Relaxed point defects in MgCrO4 (C2/m)

Each is one defect in a periodic cell, named by the atoms that it adds and removes. Nearby atoms may have rearranged, and its site needn't be the most stable one. Unless it was free, the lattice is the bulk crystal's, which may come from another functional.

Cr in place of one O atom (Cr17Mg16O63, charge +1, atomic moments summing to 4.4 μB), loosely relaxed in r2SCAN:
96
Lattice="-8.3074 0 -6.5374 1.6127 -9.1254 -6.5472 -1.6127 -9.1254 6.5472" pbc="T T T"
O -6.827 -10.434 -10.995
Mg -5.23 -9.09 -10.641
O -6.412 -7.316 -10.405
Cr -7.452 -11.436 -9.798
O -6.2 -12.255 -9.185
O -5.772 -9.106 -8.679
Cr -6.29 -7.289 -8.445
O -6.929 -5.878 -7.08
Cr -5.37 -9.215 -6.971
O -4.937 -7.51 -7.041
O -4.672 -13.702 -6.79
O -4.338 -10.438 -6.804
O 0.275 -9.024 -6.79
O -4.697 -4.454 -6.827
Mg -8.265 -16.577 -6.685
Mg -3.392 -6.207 -6.58
O -6.969 -12.367 -6.458
Mg -3.218 -12.078 -6.528
Mg -8.291 -10.817 -6.479
O -6.964 -15.066 -6.38
O -2.254 -7.864 -6.37
O -7.024 -3.187 -6.384
O -6.914 -9.224 -6.176
Cr -6.281 -4.6 -6.182
Cr -6.193 -13.7 -5.983
O -1.8 -10.627 -5.97
Cr -1.285 -9.087 -5.907
O -6.239 -4.932 -4.6
O -3.413 -15.103 -4.473
O -8.267 -7.659 -4.46
O -3.485 -5.956 -4.498
O -3.444 -3.069 -4.46
O -6.003 -13.653 -4.372
O -3.394 -12.323 -4.45
O -8.339 -10.65 -4.373
O -0.795 -8.682 -4.211
Mg -2.028 -4.5 -4.16
Mg -1.86 -13.701 -4.141
O -5.323 -10.543 -4.054
Mg -6.861 -9.166 -4.088
O -5.168 -7.938 -3.967
O -0.523 -5.79 -4.009
O -5.164 -17.021 -3.86
O -0.224 -12.42 -3.943
O -5.434 -1.41 -3.878
Cr 0.124 -7.213 -3.701
Cr -4.111 -11.323 -3.329
Cr -4.12 -6.917 -3.28
Cr -9.104 -6.793 -3.282
Cr -4.099 -15.986 -3.234
Cr -4.199 -2.214 -3.229
O -2.973 -10.335 -2.761
O -8.089 -12.654 -2.604
O -2.891 -7.683 -2.56
O -8.053 -5.813 -2.554
O -2.899 -16.765 -2.49
Mg -6.398 -4.598 -2.473
O -3.114 -1.255 -2.51
Mg -6.22 -13.449 -2.418
Mg -1.416 -9.158 -2.296
O -2.26 -13.687 -2.154
O -2.302 -4.64 -2.156
O -4.957 -15.045 -2.112
O -7.234 -9.107 -2.112
O -4.95 -6.042 -2.112
O -4.85 -3.238 -2.082
O -4.788 -12.137 -2.026
O 0.054 -10.605 -2.041
O 0.128 -7.705 -1.947
Cr -2.039 -4.551 -0.565
Cr -2.085 -13.707 -0.546
Cr -7.04 -9.104 -0.505
O -1.338 -9.161 -0.173
O -1.315 -3.155 -0.216
O -1.318 -15.071 -0.107
O -1.311 -12.367 -0.084
O -6.328 -10.483 -0.057
O -6.204 -7.796 -0.079
Mg -4.942 -11.983 0.035
Mg -4.929 -6.199 -0.006
O -1.2 -5.833 -0.046
Mg -0.046 -1.563 0.043
O -3.686 -10.407 0.105
Mg -0.088 -7.501 0.076
O -3.628 -13.682 0.238
O -3.57 -7.719 0.198
O -8.569 -9.026 0.33
O -3.556 -4.583 0.271
Cr -2.877 -9.114 0.624
O -2.704 -9.176 2.23
O -2.08 -12.286 2.6
O -1.999 -5.982 2.559
Cr -0.837 -11.559 3.314
Mg -3.074 -9.131 4.222
O -1.491 -7.762 4.419
O -1.483 -10.598 4.52

Cr in place of one O atom (Cr17Mg16O63, charge +5, atomic moments summing to 2.7 μB), loosely relaxed in r2SCAN:
96
Lattice="-8.3074 0 -6.5374 1.6127 -9.1254 -6.5472 -1.6127 -9.1254 6.5472" pbc="T T T"
O -6.799 -10.414 -11
O -6.812 -7.539 -10.936
Mg -5.262 -9.074 -10.675
Cr -7.443 -11.423 -9.809
O -6.209 -12.27 -9.207
O -5.533 -8.492 -8.603
Cr -5.319 -6.76 -7.86
O -6.936 -6.326 -7.254
O -4.532 -10.548 -6.962
Cr -5.406 -9.224 -7.019
O -5.073 -4.934 -6.973
O -4.62 -13.711 -6.758
O 0.228 -9.064 -6.785
Mg -8.212 -16.482 -6.648
Mg -3.236 -12.17 -6.575
Mg -8.297 -10.864 -6.473
O -2.066 -7.799 -6.475
O -4.627 -7.722 -6.512
Mg -8.207 -1.515 -6.535
O -6.891 -15.05 -6.357
O -6.946 -12.372 -6.43
O -7.1 -3.276 -6.379
O -6.898 -9.237 -6.267
Mg -3.218 -6.1 -6.325
O -2.008 -10.449 -6.156
Cr -6.716 -4.815 -6.211
Cr -1.238 -9.069 -5.981
Cr -6.149 -13.684 -5.942
O -6.458 -5.109 -4.674
O -3.373 -12.344 -4.509
O -8.306 -7.71 -4.475
O -3.454 -3.011 -4.481
O -3.461 -15.067 -4.438
O -8.321 -10.675 -4.388
O -3.451 -5.943 -4.356
O -5.976 -13.65 -4.324
O -0.939 -8.804 -4.277
O -5.25 -16.936 -4.067
Mg -1.834 -13.707 -4.095
O -5.381 -10.627 -4.109
Mg -6.875 -9.175 -4.057
O -0.69 -6.048 -4.141
Mg -2.046 -4.451 -4.035
O -0.273 -12.354 -3.934
O -5.167 -7.961 -3.874
O -5.439 -1.332 -3.763
Cr 0.01 -7.404 -3.715
Cr -4.153 -11.382 -3.387
Cr -4.219 -15.993 -3.303
Cr -9.11 -6.829 -3.269
Cr -4.122 -6.956 -3.176
Cr -4.198 -2.2 -3.21
O -3.046 -10.351 -2.867
O -3.083 -16.852 -2.564
O -8.182 -12.665 -2.579
O -2.908 -7.745 -2.452
O -8.028 -5.884 -2.543
O -3.082 -1.298 -2.46
Mg -6.309 -13.274 -2.422
Mg -6.425 -4.629 -2.385
O -2.413 -13.824 -2.163
Mg -1.546 -9.313 -2.219
O -5.292 -15.222 -2.061
O 0.141 -10.517 -2.052
O -7.238 -9.054 -2.104
O -0.085 -7.674 -2.124
O -4.811 -3.294 -2.103
O -4.765 -12.167 -2.012
O -4.947 -6.056 -2.043
O -1.977 -4.726 -1.985
Cr -2.135 -13.674 -0.579
Cr -7.007 -9.165 -0.514
Cr -1.808 -4.399 -0.417
O -1.388 -12.277 -0.283
O -1.416 -2.863 -0.254
O -6.445 -10.649 -0.162
O -1.286 -9.15 -0.19
O -1.31 -14.975 -0.086
O -3.785 -10.093 -0.089
O -6.027 -7.978 -0.036
Mg -4.908 -6.24 0.013
Mg -4.789 -11.799 0.05
Mg -0.122 -7.476 0.057
O -0.512 -5.299 0.24
O -3.665 -13.606 0.277
O -8.551 -9.007 0.303
O -3.33 -7.477 0.336
O -3.344 -4.602 0.315
Cr -2.833 -8.992 0.597
O -2.7 -9.273 2.175
O -2.087 -12.316 2.535
O -1.967 -5.97 2.57
Cr -0.872 -11.56 3.277
Mg -3.067 -9.149 4.116
O -1.562 -7.759 4.442
O -1.51 -10.582 4.474

Cr in place of one O atom (Cr17Mg16O63, charge +7, atomic moments summing to 0.9 μB), loosely relaxed in r2SCAN:
96
Lattice="-8.3074 0 -6.5374 1.6127 -9.1254 -6.5472 -1.6127 -9.1254 6.5472" pbc="T T T"
O -6.789 -10.421 -10.995
O -6.834 -7.528 -10.905
Mg -5.267 -9.067 -10.722
Cr -7.423 -11.428 -9.796
O -6.193 -12.277 -9.184
O -5.547 -8.475 -8.589
Cr -5.293 -6.742 -7.806
O -6.876 -6.378 -7.405
O -4.493 -10.501 -7.017
Cr -5.355 -9.189 -7.04
O -5.109 -4.966 -6.972
O 0.195 -9.035 -6.795
Mg -8.216 -16.461 -6.673
O -4.593 -13.727 -6.729
Mg -3.197 -12.207 -6.551
O -2.142 -7.815 -6.494
Mg -8.21 -1.445 -6.534
O -6.884 -15.044 -6.365
O -4.695 -7.668 -6.418
O -6.91 -12.375 -6.347
O -6.785 -9.39 -6.32
O -7.036 -3.208 -6.332
Mg -3.207 -6.088 -6.183
Cr -6.805 -4.766 -6.216
O -2.014 -10.45 -6.142
Cr -1.266 -9.056 -5.987
Cr -6.117 -13.708 -5.912
O -6.502 -5.099 -4.71
O -3.395 -15.11 -4.498
O -3.352 -12.38 -4.497
O -8.268 -7.728 -4.534
O -3.486 -2.984 -4.475
O -8.293 -10.685 -4.376
O -5.921 -13.735 -4.287
O -0.961 -8.774 -4.288
O -3.445 -5.912 -4.273
O -5.254 -16.886 -4.1
Mg -1.798 -13.715 -4.058
O -5.354 -10.633 -4.139
O -0.694 -6.018 -4.13
Mg -6.859 -9.193 -4.004
Mg -2.049 -4.397 -4.032
O -0.257 -12.364 -3.907
O -5.164 -7.96 -3.881
Cr -0.017 -7.383 -3.704
O -5.443 -1.281 -3.713
Cr -4.207 -15.956 -3.354
Cr -4.149 -11.408 -3.389
Cr -9.067 -6.845 -3.308
Cr -4.204 -2.175 -3.189
Cr -4.123 -6.973 -3.142
O -3.041 -10.391 -2.852
O -3.139 -16.851 -2.582
O -8.266 -12.694 -2.559
O -7.979 -5.912 -2.577
Mg -6.386 -13.212 -2.443
O -2.921 -7.778 -2.425
O -3.072 -1.289 -2.447
Mg -6.411 -4.624 -2.326
O -2.553 -13.978 -2.189
Mg -1.537 -9.349 -2.224
O -5.489 -15.269 -2.1
O -7.233 -8.99 -2.084
O -0.14 -7.653 -2.105
O -4.81 -3.273 -2.073
O -4.793 -12.182 -2.021
O 0.172 -10.52 -2.039
O -4.958 -6.077 -2.016
O -1.943 -4.662 -1.972
Cr -2.195 -13.731 -0.621
Cr -7.004 -9.158 -0.501
O -1.413 -12.336 -0.435
Cr -1.769 -4.364 -0.41
O -6.481 -10.664 -0.189
O -1.257 -9.209 -0.181
O -1.386 -2.837 -0.222
O -1.354 -15.007 -0.097
O -3.801 -10.064 -0.103
Mg -4.799 -11.773 0.048
O -5.986 -8.019 0.013
Mg -0.294 -7.412 0.035
Mg -4.871 -6.298 -0.008
Mg -0.039 -10.959 0.069
O -0.379 -5.269 0.197
O -3.687 -13.603 0.289
O -8.555 -8.973 0.303
O -3.218 -7.454 0.316
O -3.274 -4.599 0.319
Cr -2.811 -9.002 0.588
O -2.704 -9.278 2.166
O -2.113 -12.251 2.496
O -1.898 -5.955 2.522
Cr -0.893 -11.543 3.274
Mg -3.057 -9.148 4.106
O -1.553 -7.743 4.405
O -1.512 -10.562 4.477

Cr in place of one Mg atom (Cr17Mg15O64, charge +4), loosely relaxed in r2SCAN:
96
Lattice="-8.3074 0 -6.5374 1.6127 -9.1254 -6.5472 -1.6127 -9.1254 6.5472" pbc="T T T"
O -6.602 -10.429 -10.974
O -6.609 -7.825 -10.974
Cr -5.269 -9.125 -10.69
Cr -7.448 -11.411 -9.769
Cr -7.452 -6.84 -9.771
O -6.278 -12.298 -9.136
O -6.283 -5.952 -9.139
O -5.675 -9.125 -8.961
Cr -5.469 -9.127 -7.228
O -4.666 -10.451 -6.855
O -4.664 -7.803 -6.857
O -4.688 -13.69 -6.796
O 0.285 -9.128 -6.774
O -4.69 -4.567 -6.795
Mg -3.328 -12.061 -6.502
Mg -3.326 -6.192 -6.499
O -6.969 -15.079 -6.37
O -7 -12.369 -6.409
O -2.026 -10.472 -6.353
O -6.903 -9.125 -6.355
O -7.009 -5.877 -6.413
O -6.96 -3.166 -6.362
O -2.025 -7.782 -6.348
Cr -6.212 -13.706 -5.961
Cr -6.212 -4.547 -5.96
Cr -1.235 -9.128 -5.928
O -3.397 -12.297 -4.47
O -3.393 -5.955 -4.467
O -3.532 -3.077 -4.454
O -3.527 -15.172 -4.444
O -6 -13.695 -4.358
O -8.338 -10.539 -4.423
O -8.342 -7.713 -4.427
O -6 -4.568 -4.357
O -0.955 -9.132 -4.328
Mg -1.865 -13.659 -4.164
Mg -1.866 -4.589 -4.165
Mg -6.846 -9.124 -4.072
O -5.628 -16.99 -3.989
O -0.255 -12.292 -3.97
O -5.28 -10.456 -4.003
O -5.28 -7.793 -4.008
O -0.262 -5.959 -3.969
O -5.623 -1.255 -3.986
Cr -4.278 -16.074 -3.31
Cr -4.142 -11.36 -3.295
Cr -4.142 -6.893 -3.295
Cr -4.275 -2.178 -3.313
O -3.173 -17.012 -2.657
O -3.164 -1.246 -2.658
O -8.03 -12.394 -2.564
O -2.989 -10.471 -2.606
O -2.992 -7.788 -2.607
O -8.029 -5.859 -2.568
Mg -6.417 -13.608 -2.385
Mg -1.474 -9.128 -2.355
Mg -6.415 -4.648 -2.385
O -2.301 -13.758 -2.198
O -2.31 -4.48 -2.199
O -4.928 -15.172 -2.103
O -4.894 -12.259 -2.093
O -7.215 -9.119 -2.052
O -4.893 -5.997 -2.091
O -4.926 -3.082 -2.107
O 0.132 -10.54 -2.033
O 0.131 -7.714 -2.036
Cr -2.086 -13.7 -0.595
Cr -2.087 -4.551 -0.598
Cr -6.959 -9.125 -0.468
O -1.317 -12.343 -0.198
O -1.321 -9.128 -0.222
O -1.323 -5.915 -0.214
O -1.319 -15.035 -0.104
Mg -4.898 -12.062 -0.062
Mg -4.896 -6.192 -0.058
O -1.312 -3.223 -0.102
Mg -0.019 -16.565 -0.033
O -6.206 -10.469 -0.018
O -6.198 -7.788 -0.008
Mg -0.018 -1.689 -0.031
Mg -0.03 -10.813 0.074
O -3.632 -10.472 0.132
O -3.624 -7.775 0.135
Mg -0.031 -7.44 0.07
O -3.605 -13.679 0.252
O -3.603 -4.572 0.254
O -8.483 -9.122 0.489
Cr -2.861 -9.126 0.585
O -2.684 -9.129 2.192
O -1.988 -12.323 2.557
O -1.986 -5.923 2.551
Cr -0.828 -11.458 3.273
Cr -0.83 -6.792 3.27
Mg -3.016 -9.126 4.166
O -1.551 -10.541 4.485
O -1.557 -7.706 4.482

Cr in place of one Mg atom (Cr17Mg15O64, charge +3, atomic moments summing to 0.9 μB), relaxed in r2SCAN:
96
Lattice="-8.3074 0 -6.5374 1.6127 -9.1254 -6.5472 -1.6127 -9.1254 6.5472" pbc="T T T"
O -6.627 -10.438 -10.983
O -6.631 -7.814 -10.985
Cr -5.278 -9.125 -10.693
Cr -7.449 -11.413 -9.772
Cr -7.452 -6.839 -9.775
O -6.281 -12.298 -9.132
O -6.282 -5.955 -9.134
O -5.672 -9.125 -8.911
Cr -5.448 -9.126 -7.216
O -4.688 -13.688 -6.794
O -4.656 -10.458 -6.828
O 0.276 -9.128 -6.783
O -4.652 -7.796 -6.828
O -4.689 -4.569 -6.795
Mg -3.329 -12.06 -6.511
Mg -8.321 -10.799 -6.476
Mg -3.327 -6.193 -6.508
O -6.968 -15.072 -6.376
O -6.998 -12.364 -6.41
O -2.027 -10.473 -6.36
O -2.024 -7.779 -6.355
O -7.007 -5.883 -6.416
O -6.96 -3.174 -6.368
O -6.904 -9.124 -6.349
Cr -6.212 -13.702 -5.961
Cr -6.213 -4.551 -5.961
Cr -1.239 -9.127 -5.934
O -3.524 -15.172 -4.453
O -3.397 -12.295 -4.47
O -3.393 -5.956 -4.467
O -3.529 -3.08 -4.459
O -6.003 -13.688 -4.357
O -8.341 -10.541 -4.428
O -8.346 -7.712 -4.432
O -6.003 -4.575 -4.357
O -0.968 -9.13 -4.333
Mg -1.877 -13.67 -4.159
Mg -1.877 -4.578 -4.16
Mg -6.843 -9.124 -4.093
O -5.61 -16.958 -3.994
O -0.259 -12.304 -3.963
O -5.279 -10.46 -3.994
O -5.282 -7.785 -3.998
O -0.262 -5.946 -3.963
O -5.608 -1.289 -3.992
Cr -4.286 -16.073 -3.311
Cr -4.141 -11.363 -3.289
Cr -4.141 -6.889 -3.289
Cr -4.286 -2.179 -3.313
O -3.174 -17.009 -2.657
O -3.17 -1.248 -2.659
O -8.029 -12.397 -2.57
O -2.985 -10.476 -2.601
O -2.989 -7.784 -2.604
O -8.028 -5.858 -2.573
Mg -6.413 -13.62 -2.382
Mg -1.47 -9.128 -2.358
Mg -6.411 -4.636 -2.382
O -2.295 -13.75 -2.191
O -2.302 -4.488 -2.192
O -4.921 -15.157 -2.098
O -4.893 -12.26 -2.085
O -7.226 -9.118 -2.076
O -4.89 -5.994 -2.082
O -4.923 -3.096 -2.102
O 0.121 -10.541 -2.04
O 0.118 -7.712 -2.043
Cr -2.078 -13.698 -0.588
Cr -2.08 -4.554 -0.59
Cr -6.967 -9.125 -0.489
O -1.313 -12.337 -0.19
O -1.323 -9.128 -0.224
O -1.321 -5.921 -0.204
O -1.307 -15.033 -0.106
O -1.299 -3.226 -0.101
Mg -0.007 -16.578 -0.023
Mg -4.908 -12.059 -0.043
O -6.209 -10.471 -0.048
O -6.2 -7.787 -0.038
Mg -4.905 -6.194 -0.039
Mg -0.005 -1.676 -0.02
O -3.629 -10.473 0.135
O -3.621 -7.774 0.139
Mg -0.016 -7.452 0.058
O -3.599 -13.679 0.257
O -3.599 -4.57 0.257
O -8.487 -9.123 0.445
Cr -2.86 -9.127 0.587
O -2.679 -9.129 2.195
O -1.992 -12.319 2.559
O -1.99 -5.928 2.554
Cr -0.829 -11.456 3.273
Cr -0.831 -6.795 3.27
Mg -3.039 -9.127 4.165
O -1.554 -10.542 4.484
O -1.56 -7.707 4.481
